Relaxed structures: P43212 Cu2S(101) on P4mm BaTiO3(100)

1 cell of Cu2S(101) on 3 of BaTiO3(100), with [010] along [001]; the film is strained by +1.8% and +1.1% in the plane and −2.1% along its normal. The learned potential PET-MAD placed the film on the substrate, for up to three pairs of terminations. DFT then relaxed up to 6 Å on each side of the interface, with the rest of the substrate held and the rest of the film rigid, and the same atoms of each slab alone.

The interface (15 Ba, 48 Cu, 45 O, 24 S and 15 Ti atoms), relaxed in r2SCAN+rVV10:
147
Lattice="0 4.0379 0 -11.9285 0 0 0 0 56" pbc="T T F"
O -11.832 1.929 7.191
O -7.856 1.929 7.191
O -3.88 1.929 7.191
O -9.893 3.887 7.213
O -5.917 3.887 7.213
O -1.941 3.887 7.213
Ti -10.016 2.096 7.323
Ti -6.04 2.096 7.323
Ti -2.064 2.096 7.323
Ba -7.971 0.009 9.123
Ba -3.995 0.009 9.123
Ba -0.019 0.009 9.123
O -9.918 1.966 9.203
O -5.942 1.966 9.203
O -1.965 1.966 9.203
O -11.88 1.962 11.191
O -7.904 1.962 11.191
O -3.928 1.962 11.191
Ti -10.009 2.101 11.208
Ti -6.033 2.101 11.208
Ti -2.057 2.101 11.208
O -9.921 3.935 11.193
O -5.945 3.935 11.193
O -1.969 3.935 11.193
Ba -7.952 0.013 13.176
Ba -3.976 0.013 13.176
Ba 0 0.013 13.176
O -9.94 1.974 13.176
O -5.964 1.974 13.176
O -1.988 1.974 13.176
O -7.952 1.974 15.164
O -3.976 1.974 15.164
O 0 1.974 15.164
Ti -9.94 2.087 15.164
Ti -5.964 2.087 15.164
Ti -1.988 2.087 15.164
O -9.94 3.953 15.164
O -5.964 3.953 15.164
O -1.988 3.953 15.164
Ba -7.952 0.013 17.152
Ba -3.976 0.013 17.152
Ba 0 0.013 17.152
O -9.94 1.974 17.152
O -5.964 1.974 17.152
O -1.988 1.974 17.152
O -7.952 1.974 19.141
O -3.976 1.974 19.141
O 0 1.974 19.141
Ti -9.94 2.087 19.141
Ti -5.964 2.087 19.141
Ti -1.988 2.087 19.141
O -9.94 3.953 19.141
O -5.964 3.953 19.141
O -1.988 3.953 19.141
Ba -7.924 0.013 21.109
Ba -3.962 0.012 21.103
Ba -0.026 0.013 21.114
O -9.948 1.976 21.148
O -5.975 1.974 21.103
O -1.984 1.976 21.102
O -7.984 1.984 23.141
O -3.981 1.979 23.12
O -0.008 1.977 23.148
Ti -9.928 2.09 23.098
O -5.938 3.974 23.119
O -1.998 3.974 23.149
Ti -5.899 2.073 23.152
Ti -1.975 2.078 23.177
O -9.952 3.957 23.152
Ba -7.869 0.015 24.98
O -5.951 1.976 25.023
O -2.024 1.979 25.04
Ba -3.962 0.025 25.103
Ba -0.035 0.022 25.07
O -9.991 1.949 25.098
Cu -9.74 2.087 26.942
S -9.255 0.045 27.92
S -0.698 1.614 28.49
Cu -11.265 3.401 28.591
Cu -1.913 3.465 28.726
Cu -8.314 2.345 28.91
S -4.006 0.054 29.149
Cu -4.864 2.098 29.712
Cu -2.333 1.422 30.212
Cu -9.055 0.295 30.254
Cu -11.363 1.507 30.427
S -7.013 1.499 30.424
Cu -6.501 3.478 31.285
S -10.766 3.55 31.477
Cu -3.85 3.733 31.453
Cu -8.772 2.296 31.804
Cu -1.012 0.261 32.08
S -2.099 2.276 32.281
S -5.386 0.037 33.203
Cu -10.451 0.517 33.517
Cu -6.422 2.061 33.483
Cu -3.529 1.264 33.698
S -8.646 1.806 34.066
Cu -0.755 1.78 34.119
Cu -8.036 3.817 34.971
S -0.085 3.811 35.019
Cu -5.137 3.387 35.396
Cu -10.241 2.499 35.563
Cu -2.269 0.043 35.658
S -3.351 2.056 35.868
S -6.734 0.037 36.862
Cu -7.77 2.061 37.141
Cu -11.799 0.517 37.175
Cu -4.877 1.264 37.356
S -9.994 1.806 37.724
Cu -2.104 1.78 37.778
Cu -9.385 3.817 38.629
S -1.433 3.811 38.678
Cu -6.485 3.387 39.054
Cu -11.59 2.499 39.221
Cu -3.617 0.043 39.316
S -4.7 2.056 39.526
S -8.082 0.037 40.52
Cu -1.219 0.517 40.834
Cu -9.119 2.061 40.8
Cu -6.225 1.264 41.014
S -11.342 1.806 41.383
Cu -3.452 1.78 41.436
Cu -10.733 3.817 42.288
S -2.781 3.811 42.336
Cu -7.833 3.387 42.713
Cu -1.01 2.499 42.879
Cu -4.965 0.043 42.974
S -6.048 2.056 43.184
S -9.398 0.263 44.077
Cu -10.526 2.284 44.334
Cu -2.657 0.306 44.613
Cu -7.606 1.671 44.864
S -0.752 1.614 44.995
Cu -4.965 1.437 45.14
S -4.384 3.487 45.962
Cu -0.058 3.656 46.014
Cu -9.126 3.447 46.131
Cu -2.316 2.476 46.402
Cu -6.582 4.018 46.624
S -7.445 1.986 47.113
Cu -3.356 0.533 47.498
Cu -9.556 1.494 47.601
Cu -0.106 1.606 47.708
S -10.705 3.641 47.944
Cu -1.265 3.619 48.53
S -2.135 1.609 48.916

The strained slab of P43212 Cu2S(101) alone (48 Cu and 24 S atoms), relaxed in r2SCAN+rVV10:
72
Lattice="0 4.0379 0 -11.9285 0 0 0 0 34.56" pbc="T T F"
S -9.35 3.624 6.554
Cu -10.202 1.588 6.98
S -0.803 1.677 7.519
Cu -11.348 3.623 7.8
Cu -1.941 3.565 7.861
Cu -8.146 2.565 7.995
S -4.053 0.069 8.344
Cu -4.909 2.107 8.857
Cu -9.177 0.487 9.143
Cu -2.366 1.484 9.337
S -7.102 1.515 9.538
Cu -11.458 1.64 9.455
Cu -6.513 3.495 10.361
S -10.768 3.658 10.503
Cu -3.873 3.761 10.598
Cu -8.83 2.416 10.879
Cu -0.997 0.323 11.163
S -2.103 2.336 11.394
S -5.431 0.088 12.291
Cu -10.496 0.568 12.605
Cu -6.467 2.112 12.571
Cu -3.574 1.315 12.786
Cu -0.8 1.831 13.207
S -8.691 1.857 13.154
Cu -8.081 3.868 14.059
S -0.13 3.862 14.107
Cu -5.182 3.438 14.484
Cu -2.314 0.094 14.746
Cu -10.286 2.55 14.651
S -3.396 2.107 14.956
S -6.779 0.088 15.95
Cu -7.815 2.112 16.229
Cu -11.844 0.568 16.263
Cu -4.922 1.315 16.444
S -10.039 1.857 16.812
Cu -2.148 1.831 16.866
Cu -9.43 3.868 17.717
S -1.478 3.862 17.766
Cu -6.53 3.438 18.142
Cu -11.634 2.55 18.309
Cu -3.662 0.094 18.404
S -4.744 2.107 18.614
S -8.127 0.088 19.608
Cu -1.264 0.568 19.922
Cu -9.164 2.112 19.887
Cu -6.27 1.315 20.102
Cu -3.497 1.831 20.524
S -11.387 1.857 20.471
Cu -10.778 3.868 21.376
S -2.826 3.862 21.424
Cu -7.878 3.438 21.801
Cu -1.054 2.55 21.967
Cu -5.01 0.094 22.062
S -6.093 2.107 22.272
S -9.442 0.314 23.165
Cu -10.571 2.335 23.422
Cu -2.701 0.357 23.701
Cu -7.65 1.722 23.952
S -0.797 1.665 24.083
Cu -5.01 1.488 24.228
S -4.428 3.538 25.05
Cu -0.103 3.707 25.102
Cu -9.17 3.498 25.219
Cu -2.361 2.527 25.49
Cu -6.627 0.031 25.712
S -7.489 2.037 26.201
Cu -3.4 0.584 26.586
Cu -9.601 1.545 26.689
Cu -0.151 1.657 26.796
S -10.749 3.692 27.032
Cu -1.31 3.67 27.618
S -2.18 1.66 28.004

The interface (15 Ba, 48 Cu, 45 O, 24 S and 15 Ti atoms), relaxed in r2SCAN+rVV10:
147
Lattice="0 4.0379 0 -11.9285 0 0 0 0 56" pbc="T T F"
Ba -11.919 0.02 7.532
Ba -7.943 0.02 7.532
Ba -3.966 0.02 7.532
O -9.947 1.968 7.487
O -5.971 1.968 7.487
O -1.995 1.968 7.487
O -7.961 1.98 9.398
O -3.985 1.98 9.398
O -0.009 1.98 9.398
Ti -9.925 2.074 9.38
Ti -5.949 2.074 9.38
Ti -1.972 2.074 9.38
O -9.943 3.969 9.39
O -5.966 3.969 9.39
O -1.99 3.969 9.39
Ba -11.925 0.014 11.437
Ba -7.949 0.014 11.437
Ba -3.973 0.014 11.437
O -9.943 1.972 11.427
O -5.966 1.972 11.427
O -1.99 1.972 11.427
O -7.952 1.974 13.398
O -3.976 1.974 13.398
O 0 1.974 13.398
Ti -9.94 2.087 13.398
Ti -5.964 2.087 13.398
Ti -1.988 2.087 13.398
O -9.94 3.953 13.398
O -5.964 3.953 13.398
O -1.988 3.953 13.398
Ba -7.952 0.013 15.386
Ba -3.976 0.013 15.386
Ba 0 0.013 15.386
O -9.94 1.974 15.386
O -5.964 1.974 15.386
O -1.988 1.974 15.386
O -7.952 1.974 17.374
O -3.976 1.974 17.374
O 0 1.974 17.374
Ti -9.94 2.087 17.374
Ti -5.964 2.087 17.374
Ti -1.988 2.087 17.374
O -9.94 3.953 17.374
O -5.964 3.953 17.374
O -1.988 3.953 17.374
Ba -7.952 0.013 19.362
Ba -3.976 0.013 19.362
Ba 0 0.013 19.362
O -9.94 1.974 19.362
O -5.964 1.974 19.362
O -1.988 1.974 19.362
O -8.009 1.956 21.341
Ti -9.893 2.095 21.31
Ti -5.916 2.09 21.328
O -5.988 3.93 21.337
O -1.982 3.946 21.334
O -4.015 1.96 21.357
O -0.006 1.961 21.358
Ti -1.926 2.095 21.359
O -9.952 3.938 21.359
O -6.055 1.939 23.301
O -1.969 2.017 23.318
Ba -7.963 0.001 23.399
O -9.915 1.974 23.414
Ba -11.905 4.025 23.394
Ba -3.936 4.006 23.352
O -1.983 0.074 25.225
O -4.074 1.851 25.218
Ti -5.942 2.078 25.184
O -5.961 3.869 25.223
Ti -1.863 1.865 25.289
Ti -9.945 2.121 25.279
O -11.925 1.967 25.355
O -9.942 3.893 25.373
O -7.968 1.883 25.483
Cu -4.138 0.599 26.868
Cu -7.68 1.658 27.402
S -2.597 2.497 27.624
Cu -4.939 2.603 28.125
S -5.925 0.572 28.371
Cu -1.882 0.559 28.399
S -9.249 2.538 28.779
Cu -10.154 0.558 29.278
Cu -7.691 3.856 29.785
Cu -2.232 2.658 29.937
S -0.35 0.014 29.969
Cu -4.559 0.035 30.24
Cu -11.746 1.989 30.887
Cu -9.109 2.107 31.08
S -4.018 2.071 31.135
Cu -2.016 0.684 31.441
Cu -6.269 2.753 31.67
S -7.321 0.723 31.854
S -10.615 2.57 32.824
Cu -11.651 0.557 33.103
Cu -3.752 3.05 33.138
Cu -8.758 3.797 33.318
Cu -5.985 0.276 33.74
S -1.946 0.301 33.686
S -5.314 2.307 34.64
Cu -1.337 2.313 34.592
Cu -10.366 1.882 35.017
Cu -3.542 0.994 35.183
Cu -7.498 2.576 35.278
S -8.581 0.551 35.488
S -0.035 2.57 36.482
Cu -1.071 0.557 36.762
Cu -5.1 3.05 36.796
Cu -10.106 3.797 36.976
S -3.295 0.301 37.345
Cu -7.333 0.276 37.398
Cu -2.685 2.313 38.25
S -6.662 2.307 38.298
Cu -11.714 1.882 38.675
Cu -4.89 0.994 38.842
Cu -8.846 2.576 38.936
S -9.929 0.551 39.146
S -1.383 2.57 40.141
Cu -2.419 0.557 40.42
Cu -6.448 3.05 40.454
Cu -11.455 3.797 40.635
S -4.643 0.301 41.003
Cu -8.681 0.276 41.056
Cu -4.034 2.313 41.908
S -8.011 2.307 41.956
Cu -1.134 1.882 42.333
Cu -6.239 0.994 42.5
Cu -10.195 2.576 42.595
S -11.277 0.551 42.804
S -2.698 2.796 43.698
Cu -3.827 0.78 43.955
Cu -7.886 2.84 44.234
Cu -0.906 0.167 44.484
S -5.981 0.11 44.616
Cu -10.194 3.971 44.761
S -9.613 1.982 45.583
Cu -5.287 2.152 45.635
Cu -2.426 1.943 45.751
Cu -7.545 0.971 46.023
Cu -11.811 2.513 46.244
S -0.745 0.481 46.734
Cu -8.585 3.067 47.118
Cu -2.857 4.027 47.222
Cu -5.335 0.101 47.329
S -4.005 2.137 47.565
Cu -6.494 2.114 48.15
S -7.364 0.104 48.537
